Relaxed point defects in Na2Li2Zn3S5 (R3m)

Each is one defect in a periodic cell, named by the atoms that it adds and removes. Nearby atoms may have rearranged, and its site needn't be the most stable one. Unless it was free, the lattice is the bulk crystal's, which may come from another functional.

P in place of one S atom (Li14Na14PS34Zn21, charge -1), relaxed in r2SCAN:
84
Lattice="-7.8185 -6.771 0 1.9546 -10.1565 0 0 -2.257 16.6846" pbc="T T T"
S -5.86 -12.4 1.814
S -0.017 -9.046 1.815
S -5.843 -5.659 1.815
S -1.959 -12.425 1.873
S -3.906 -9.035 1.871
S -1.941 -5.65 1.872
S -0.005 -2.258 1.873
Zn -5.864 -14.676 2.709
Zn -3.928 -11.295 2.655
Zn -0.007 -11.27 2.66
Zn -5.866 -7.89 2.656
Zn -1.942 -7.915 2.655
Zn -3.92 -4.531 2.657
Zn 0.016 -4.522 2.66
P -5.861 -14.68 4.981
S -3.886 -11.278 5.008
S -0.013 -11.307 5.01
S -5.864 -7.928 5.008
S -1.972 -7.885 5.005
S -3.893 -4.521 5.008
S -0.008 -4.507 5.009
Zn -1.951 -10.139 5.75
Zn -5.875 -16.843 5.759
Zn -3.99 -13.591 5.755
Zn -5.854 -10.17 5.75
Zn -3.928 -6.775 5.752
Zn 0.083 -6.817 5.755
Zn -1.959 -3.391 5.758
Li -5.863 -14.672 7.541
Li -1.947 -7.883 7.548
Li -3.898 -11.301 7.55
Li 0.008 -11.284 7.554
Li -5.884 -7.902 7.552
Li -3.918 -4.512 7.551
Li -0.001 -4.523 7.551
S -5.87 -16.943 8.132
S -3.893 -13.536 8.131
S -5.857 -10.163 8.09
S -1.952 -10.148 8.089
S -3.919 -6.775 8.092
S -0.014 -6.759 8.13
S -1.956 -3.388 8.096
Na -3.923 -15.798 9.769
Na -5.863 -12.419 9.766
Na -1.944 -12.41 9.771
Na -3.907 -9.031 9.763
Na -0.002 -9.017 9.766
Na -1.96 -5.639 9.772
Na 0.003 -2.259 9.771
S -5.864 -14.67 11.757
S -1.953 -14.676 11.753
S -3.908 -11.286 11.752
S -0.002 -11.287 11.755
S -5.86 -7.905 11.753
S -1.954 -7.899 11.752
S 0.002 -4.509 11.75
Zn -5.866 -16.926 12.588
Zn -3.909 -13.54 12.589
Zn -0.002 -13.543 12.594
Zn -5.864 -10.156 12.594
Zn -1.959 -10.152 12.59
Zn -3.914 -6.772 12.595
Zn -0.001 -6.767 12.591
Li -5.864 -14.67 14.332
Li -1.953 -14.673 14.331
Li -3.908 -11.285 14.328
Li -0.001 -11.289 14.334
Li -5.863 -7.902 14.334
Li -1.955 -7.899 14.329
Li 0.001 -4.517 14.329
S -5.865 -16.928 14.89
S -3.908 -13.541 14.89
S 0.001 -13.547 14.895
S -5.864 -10.158 14.894
S -1.954 -10.155 14.891
S -3.909 -6.77 14.895
S -0.002 -6.772 14.895
Na -3.916 -15.8 16.609
Na -5.861 -12.411 16.612
Na -1.956 -12.416 16.607
Na -7.815 -9.031 16.61
Na -3.899 -9.033 16.612
Na 0.006 -9.033 16.611
Na -1.955 -5.646 16.624

P in place of one S atom (Li14Na14PS34Zn21, charge +1), relaxed in r2SCAN:
84
Lattice="-7.8185 -6.771 0 1.9546 -10.1565 0 0 -2.257 16.6846" pbc="T T T"
S -1.998 -12.531 1.806
S -3.862 -9.169 1.842
S 0.005 -2.382 1.85
S -0.015 -9.137 1.892
S -5.843 -5.749 1.9
S -1.965 -5.728 1.886
S -5.864 -12.577 2.037
Zn -0.058 -11.431 2.517
Zn -5.811 -8.044 2.52
Zn -5.866 -14.857 2.552
Zn -3.89 -11.395 2.696
Zn -1.97 -7.964 2.667
Zn -3.898 -4.575 2.676
Zn -0.028 -4.619 2.691
S -0.11 -11.43 4.867
S -5.764 -8.07 4.875
S -1.979 -7.931 5.025
S 0.01 -4.63 5.05
S -3.898 -4.549 5.038
Zn -5.868 -17.259 5.053
S -3.897 -11.395 5.057
P -5.86 -14.927 5.484
Zn -5.855 -10.269 5.765
Zn -1.999 -10.16 5.767
Zn -3.911 -6.771 5.763
Zn -1.928 -3.464 5.771
Zn -3.905 -13.638 5.907
Zn -0.012 -6.883 5.897
S -5.865 -16.34 7.269
Li 0.066 -11.125 7.367
Li -5.946 -7.773 7.381
Li -3.889 -11.187 7.636
Li -2.02 -7.84 7.615
Li -3.839 -4.432 7.627
Li -0.005 -4.445 7.6
Li -5.867 -14.12 7.83
S -1.893 -10.092 8.085
S -5.891 -10.027 8.084
S -3.991 -6.713 8.087
S -1.888 -3.205 8.083
S -3.795 -13.407 8.248
S -0.128 -6.645 8.242
Na -1.868 -12.29 9.839
Na -3.923 -8.963 9.807
Na -3.831 -15.675 9.86
Na -5.856 -12.245 9.929
Na -0.083 -8.914 9.856
Na -2.024 -5.535 9.864
Na 0.017 -2.372 9.958
S -5.867 -14.664 11.715
S 0.021 -11.256 11.741
S -5.875 -7.878 11.731
S -1.948 -14.643 11.767
S -3.904 -11.251 11.761
S -1.967 -7.882 11.751
S 0.003 -4.501 11.793
Zn -5.86 -16.904 12.606
Zn -3.916 -13.514 12.583
Zn -0.005 -13.515 12.622
Zn -5.852 -10.13 12.627
Zn -1.953 -10.131 12.6
Zn -3.919 -6.753 12.599
Zn -0.008 -6.773 12.594
Li -5.865 -14.676 14.312
Li -1.957 -14.675 14.334
Li -3.904 -11.283 14.329
Li 0.005 -11.283 14.337
Li -5.87 -7.898 14.336
Li -1.959 -7.901 14.321
Li 0.004 -4.52 14.344
S -5.866 -16.924 14.903
S -3.918 -13.548 14.877
S -0.002 -13.544 14.91
S -5.859 -10.154 14.915
S -1.946 -10.157 14.894
S -3.916 -6.778 14.891
S 0.004 -6.785 14.891
Na -1.976 -12.437 16.546
Na -3.918 -15.815 16.568
Na -5.852 -12.448 16.556
Na -3.887 -9.043 16.565
Na -0.007 -9.038 16.591
Na -1.954 -5.694 16.558
Na -0.004 -2.282 16.557

P in place of one S atom (Li14Na14PS34Zn21, atomic moments summing to 0.6 μB), relaxed in r2SCAN:
84
Lattice="-7.8185 -6.771 0 1.9546 -10.1565 0 0 -2.257 16.6846" pbc="T T T"
S -5.86 -12.396 1.82
S -0.002 -9.037 1.839
S -5.845 -5.652 1.836
S -1.953 -12.414 1.881
S -3.903 -9.036 1.879
S -1.942 -5.648 1.872
S -0.001 -2.258 1.874
Zn -3.924 -11.291 2.636
Zn 0.001 -11.273 2.636
Zn -5.865 -7.892 2.634
Zn -1.944 -7.908 2.638
Zn -3.91 -4.522 2.631
Zn 0.009 -4.516 2.64
Zn -5.858 -14.652 2.662
P -5.888 -14.657 4.965
S -3.92 -11.323 5.009
S 0.02 -11.254 5.009
S -5.858 -7.91 5.008
S -1.988 -7.91 5.007
S -3.873 -4.511 5.003
S -0.009 -4.517 5.009
Zn -5.828 -16.885 5.802
Zn -3.911 -13.611 5.771
Zn -5.871 -10.169 5.766
Zn -1.966 -10.157 5.763
Zn -3.917 -6.77 5.773
Zn 0.025 -6.817 5.765
Zn -1.936 -3.366 5.769
Li -5.897 -14.657 7.534
Li -3.922 -11.295 7.554
Li -0.009 -11.268 7.558
Li -5.863 -7.905 7.566
Li -1.965 -7.894 7.563
Li -3.901 -4.517 7.56
Li -0.01 -4.525 7.56
S -5.862 -16.937 8.122
S -3.901 -13.552 8.1
S -5.871 -10.165 8.093
S -1.967 -10.161 8.09
S -3.916 -6.769 8.101
S -0.024 -6.767 8.125
S -1.952 -3.37 8.093
Na -3.905 -15.8 9.813
Na -5.866 -12.422 9.811
Na -1.939 -12.408 9.816
Na -3.914 -9.029 9.803
Na -0.01 -9.021 9.815
Na -1.958 -5.642 9.811
Na 0.007 -2.269 9.818
S -5.863 -14.672 11.744
S -1.953 -14.673 11.744
S -3.907 -11.289 11.741
S 0 -11.287 11.746
S -5.861 -7.905 11.744
S -1.955 -7.902 11.744
S 0.003 -4.515 11.744
Zn -5.866 -16.927 12.588
Zn -3.909 -13.542 12.589
Zn 0 -13.544 12.593
Zn -5.863 -10.16 12.591
Zn -1.958 -10.155 12.59
Zn -3.914 -6.772 12.592
Zn -0.002 -6.771 12.587
Li -5.864 -14.672 14.324
Li -1.953 -14.673 14.324
Li -3.909 -11.288 14.322
Li -0.001 -11.288 14.327
Li -5.864 -7.903 14.326
Li -1.957 -7.902 14.322
Li 0.001 -4.516 14.322
S -5.866 -16.929 14.887
S -3.908 -13.544 14.887
S 0.001 -13.544 14.892
S -5.863 -10.16 14.888
S -1.956 -10.158 14.889
S -3.911 -6.771 14.889
S -0.001 -6.772 14.886
Na -3.919 -15.805 16.587
Na -5.862 -12.415 16.584
Na -1.958 -12.419 16.592
Na -7.809 -9.03 16.59
Na -3.907 -9.032 16.59
Na -0.004 -9.025 16.586
Na -1.953 -5.642 16.588
